Relaxed structures from a DFT study of (CH3)2NNH2 adsorbed on Rh(111) precovered with 7.9 NH per nm²

They can include metastable forms and reference structures, such as a clean host or a free molecule. Learned potentials proposed many of the starting structures, and made any amorphous part.

A slab (C2H16N10Rh64), relaxed in rev-vdW-DF2 with the first 32 atoms held:
92
Lattice="10.7803 0 0 -5.3901 9.336 0 0 0 25" pbc="T T F"
Rh 0 1.556 6
Rh 2.695 1.556 6
Rh 5.39 1.556 6
Rh 8.085 1.556 6
Rh -1.347 3.89 6
Rh 1.347 3.89 6
Rh 4.043 3.89 6
Rh 6.738 3.89 6
Rh -2.695 6.224 6
Rh 0 6.224 6
Rh 2.695 6.224 6
Rh 5.39 6.224 6
Rh -4.043 8.558 6
Rh -1.348 8.558 6
Rh 1.348 8.558 6
Rh 4.043 8.558 6
Rh 1.347 0.778 8.2
Rh 4.043 0.778 8.2
Rh 6.738 0.778 8.2
Rh 9.433 0.778 8.2
Rh 0 3.112 8.2
Rh 2.695 3.112 8.2
Rh 5.39 3.112 8.2
Rh 8.085 3.112 8.2
Rh -1.347 5.446 8.2
Rh 1.347 5.446 8.2
Rh 4.043 5.446 8.2
Rh 6.738 5.446 8.2
Rh -2.695 7.78 8.2
Rh 0 7.78 8.2
Rh 2.695 7.78 8.2
Rh 5.39 7.78 8.2
Rh 2.701 0.001 10.369
Rh 5.384 0.001 10.366
Rh 8.091 0.002 10.371
Rh 10.776 0 10.365
Rh 1.349 2.331 10.413
Rh 4.041 2.325 10.359
Rh 6.74 2.332 10.41
Rh 9.433 2.324 10.363
Rh -2.689 4.669 10.366
Rh -0.004 4.669 10.365
Rh 2.7 4.669 10.364
Rh 5.386 4.668 10.362
Rh -4.039 7.001 10.41
Rh -1.348 6.994 10.362
Rh 1.349 7.006 10.411
Rh 4.044 6.995 10.36
Rh -1.345 3.846 12.535
Rh 4.042 3.845 12.536
Rh 6.735 3.959 12.546
Rh -1.346 8.509 12.545
Rh -4.047 8.626 12.548
Rh 1.343 3.957 12.552
Rh 4.043 8.507 12.55
Rh 1.344 8.629 12.563
Rh -0.008 1.565 12.743
Rh 5.378 1.571 12.721
Rh -0.002 6.235 12.737
Rh 2.696 6.226 12.722
Rh 5.391 6.228 12.726
Rh 2.695 1.563 12.751
Rh 8.091 1.568 12.757
Rh -2.689 6.23 12.752
N 1.341 0.706 13.922
N 6.715 0.734 13.919
N 4.044 2.446 13.912
N -1.343 2.458 13.919
N 1.349 5.38 13.913
N 6.732 5.375 13.919
N -1.343 7.107 13.921
N 4.045 7.081 13.896
H 1.335 0.651 14.948
H 6.674 0.742 14.946
H -1.326 2.547 14.944
H 4.056 2.516 14.938
H 6.714 5.323 14.944
H 1.353 5.395 14.942
H 3.987 7.125 14.933
H -1.335 7.157 14.948
H 1.697 7.747 15.197
H 8.865 0.157 15.56
N 1.757 7.537 16.207
N 3.121 7.711 16.613
C 3.543 9.11 16.59
H 1.159 8.23 16.695
H 4.592 9.183 16.917
H 8.308 0.403 17.265
H 3 6.047 17.868
C 3.302 7.1 17.92
H 4.361 7.163 18.208
H 2.695 7.604 18.705

A slab (C2H16N10Rh64), relaxed in rev-vdW-DF2 with the first 32 atoms held:
92
Lattice="10.7803 0 0 -5.3901 9.336 0 0 0 25" pbc="T T F"
Rh 0 1.556 6
Rh 2.695 1.556 6
Rh 5.39 1.556 6
Rh 8.085 1.556 6
Rh -1.347 3.89 6
Rh 1.347 3.89 6
Rh 4.043 3.89 6
Rh 6.738 3.89 6
Rh -2.695 6.224 6
Rh 0 6.224 6
Rh 2.695 6.224 6
Rh 5.39 6.224 6
Rh -4.043 8.558 6
Rh -1.348 8.558 6
Rh 1.348 8.558 6
Rh 4.043 8.558 6
Rh 1.347 0.778 8.2
Rh 4.043 0.778 8.2
Rh 6.738 0.778 8.2
Rh 9.433 0.778 8.2
Rh 0 3.112 8.2
Rh 2.695 3.112 8.2
Rh 5.39 3.112 8.2
Rh 8.085 3.112 8.2
Rh -1.347 5.446 8.2
Rh 1.347 5.446 8.2
Rh 4.043 5.446 8.2
Rh 6.738 5.446 8.2
Rh -2.695 7.78 8.2
Rh 0 7.78 8.2
Rh 2.695 7.78 8.2
Rh 5.39 7.78 8.2
Rh 2.701 0.001 10.366
Rh 5.387 0.001 10.367
Rh 8.091 0.002 10.367
Rh 10.775 0.001 10.366
Rh 1.349 2.331 10.412
Rh 4.044 2.325 10.361
Rh 6.739 2.331 10.413
Rh 9.435 2.325 10.362
Rh -2.69 4.668 10.364
Rh -0.005 4.668 10.362
Rh 2.699 4.671 10.365
Rh 5.385 4.669 10.363
Rh -4.042 7.002 10.407
Rh -1.347 6.992 10.36
Rh 1.348 7.003 10.416
Rh 4.041 6.994 10.363
Rh -1.347 3.845 12.539
Rh 4.039 3.851 12.531
Rh 1.341 3.964 12.542
Rh 6.729 3.959 12.546
Rh -1.35 8.511 12.549
Rh 4.041 8.514 12.54
Rh -4.048 8.632 12.547
Rh 1.341 8.633 12.555
Rh 2.697 1.566 12.742
Rh 8.092 1.568 12.737
Rh -2.704 6.226 12.721
Rh -0.01 6.233 12.738
Rh 5.38 6.239 12.739
Rh -0.002 1.569 12.758
Rh 5.377 1.573 12.758
Rh 2.693 6.236 12.761
N 1.356 0.705 13.923
N 6.745 0.726 13.921
N -1.354 2.45 13.919
N 4.025 2.469 13.919
N 1.335 5.373 13.923
N 6.731 5.381 13.915
N -1.375 7.087 13.897
N 4.044 7.12 13.922
H 1.417 0.629 14.947
H 6.772 0.706 14.948
H -1.359 2.518 14.944
H 3.995 2.572 14.941
H 1.323 5.3 14.947
H 6.738 5.339 14.941
H -1.406 7.161 14.935
H 4.063 7.192 14.947
H 4.099 0.054 15.158
H 0.802 7.97 15.635
N 3.958 0.021 16.181
H 4.59 0.729 16.598
N -1.046 8.054 16.634
C 0.404 7.871 16.657
H 0.642 6.862 17.028
H 0.899 8.613 17.324
H -2.741 7.929 17.845
C -1.655 7.804 17.932
H -1.429 6.776 18.248
H -1.28 8.503 18.712

A slab (C2H16N10Rh64), relaxed in rev-vdW-DF2 with the first 32 atoms held:
92
Lattice="10.7803 0 0 -5.3901 9.336 0 0 0 25" pbc="T T F"
Rh 0 1.556 6
Rh 2.695 1.556 6
Rh 5.39 1.556 6
Rh 8.085 1.556 6
Rh -1.347 3.89 6
Rh 1.347 3.89 6
Rh 4.043 3.89 6
Rh 6.738 3.89 6
Rh -2.695 6.224 6
Rh 0 6.224 6
Rh 2.695 6.224 6
Rh 5.39 6.224 6
Rh -4.043 8.558 6
Rh -1.348 8.558 6
Rh 1.348 8.558 6
Rh 4.043 8.558 6
Rh 1.347 0.778 8.2
Rh 4.043 0.778 8.2
Rh 6.738 0.778 8.2
Rh 9.433 0.778 8.2
Rh 0 3.112 8.2
Rh 2.695 3.112 8.2
Rh 5.39 3.112 8.2
Rh 8.085 3.112 8.2
Rh -1.347 5.446 8.2
Rh 1.347 5.446 8.2
Rh 4.043 5.446 8.2
Rh 6.738 5.446 8.2
Rh -2.695 7.78 8.2
Rh 0 7.78 8.2
Rh 2.695 7.78 8.2
Rh 5.39 7.78 8.2
Rh 2.701 0.001 10.366
Rh 5.387 0.001 10.367
Rh 8.091 0.002 10.367
Rh 10.775 0.001 10.366
Rh 1.35 2.331 10.412
Rh 4.044 2.325 10.361
Rh 6.739 2.331 10.412
Rh 9.435 2.325 10.362
Rh -2.69 4.668 10.364
Rh -0.005 4.668 10.361
Rh 2.7 4.671 10.365
Rh 5.385 4.669 10.363
Rh -4.042 7.001 10.407
Rh -1.347 6.992 10.36
Rh 1.349 7.003 10.415
Rh 4.041 6.994 10.363
Rh -1.347 3.845 12.539
Rh 4.039 3.85 12.531
Rh 1.342 3.964 12.542
Rh 6.73 3.959 12.546
Rh -1.349 8.511 12.549
Rh 4.042 8.514 12.54
Rh -4.048 8.632 12.547
Rh 1.341 8.633 12.555
Rh 2.697 1.565 12.742
Rh 8.093 1.568 12.736
Rh -2.703 6.226 12.723
Rh -0.01 6.232 12.737
Rh 5.381 6.239 12.739
Rh -0.002 1.569 12.757
Rh 5.377 1.573 12.758
Rh 2.694 6.236 12.761
N 1.356 0.705 13.923
N 6.746 0.726 13.921
N -1.354 2.45 13.918
N 4.025 2.468 13.919
N 1.335 5.372 13.922
N 6.731 5.38 13.915
N -1.373 7.088 13.898
N 4.044 7.12 13.922
H 1.414 0.63 14.947
H 6.775 0.706 14.947
H -1.359 2.518 14.944
H 3.993 2.568 14.942
H 1.323 5.298 14.947
H 6.737 5.338 14.941
H -1.397 7.16 14.936
H 4.064 7.192 14.947
H 4.143 0.051 15.164
H 0.838 7.947 15.604
N 4.016 0.017 16.189
H 4.66 0.718 16.599
C 0.455 7.848 16.631
N -0.993 8.045 16.633
H 0.69 6.836 16.996
H 0.968 8.584 17.292
C -1.582 7.799 17.941
H -2.668 7.937 17.874
H -1.361 6.768 18.251
H -1.184 8.492 18.715

A slab (C2H16N10Rh64), relaxed in rev-vdW-DF2 with the first 32 atoms held:
92
Lattice="10.7803 0 0 -5.3901 9.336 0 0 0 25" pbc="T T F"
Rh 0 1.556 6
Rh 2.695 1.556 6
Rh 5.39 1.556 6
Rh 8.085 1.556 6
Rh -1.347 3.89 6
Rh 1.347 3.89 6
Rh 4.043 3.89 6
Rh 6.738 3.89 6
Rh -2.695 6.224 6
Rh 0 6.224 6
Rh 2.695 6.224 6
Rh 5.39 6.224 6
Rh -4.043 8.558 6
Rh -1.348 8.558 6
Rh 1.348 8.558 6
Rh 4.043 8.558 6
Rh 1.347 0.778 8.2
Rh 4.043 0.778 8.2
Rh 6.738 0.778 8.2
Rh 9.433 0.778 8.2
Rh 0 3.112 8.2
Rh 2.695 3.112 8.2
Rh 5.39 3.112 8.2
Rh 8.085 3.112 8.2
Rh -1.347 5.446 8.2
Rh 1.347 5.446 8.2
Rh 4.043 5.446 8.2
Rh 6.738 5.446 8.2
Rh -2.695 7.78 8.2
Rh 0 7.78 8.2
Rh 2.695 7.78 8.2
Rh 5.39 7.78 8.2
Rh 2.7 0 10.365
Rh 5.385 0 10.361
Rh 8.09 0.003 10.365
Rh 10.775 0.001 10.363
Rh 1.348 2.333 10.407
Rh 4.043 2.325 10.36
Rh 6.739 2.335 10.415
Rh 9.431 2.325 10.363
Rh -2.689 4.67 10.367
Rh -0.005 4.668 10.366
Rh 2.701 4.669 10.366
Rh 5.387 4.669 10.367
Rh -4.041 6.999 10.412
Rh -1.345 6.992 10.362
Rh 1.35 6.999 10.412
Rh 4.044 6.993 10.361
Rh -1.348 3.846 12.54
Rh 4.041 3.843 12.549
Rh 1.342 3.964 12.547
Rh -1.347 8.513 12.539
Rh 4.039 8.518 12.531
Rh -4.051 8.627 12.546
Rh 1.342 8.632 12.542
Rh 6.731 3.965 12.555
Rh -0.01 1.571 12.739
Rh 2.687 1.558 12.723
Rh 5.38 1.565 12.737
Rh -2.688 6.236 12.736
Rh 2.697 6.233 12.742
Rh 8.084 1.568 12.761
Rh -0.002 6.237 12.757
Rh 5.377 6.241 12.758
N 1.341 0.712 13.915
N 6.725 0.704 13.922
N 4.017 2.42 13.898
N -1.346 2.452 13.922
N 1.356 5.373 13.923
N 6.747 5.394 13.92
N -1.354 7.118 13.918
N 4.025 7.136 13.919
H 6.713 0.63 14.947
H 1.347 0.67 14.941
H -1.326 2.524 14.947
H 3.994 2.493 14.937
H 1.414 5.298 14.947
H 6.775 5.374 14.947
H -1.359 7.186 14.944
H 3.993 7.236 14.942
H 4.147 4.719 15.163
H 6.233 3.279 15.599
N 4.023 4.687 16.188
C 5.853 3.184 16.628
N 4.405 3.38 16.634
H 4.668 5.389 16.594
H 6.089 2.173 16.995
H 6.368 3.922 17.285
C 3.821 3.139 17.945
H 2.735 3.276 17.882
H 4.044 2.11 18.259
H 4.221 3.835 18.715
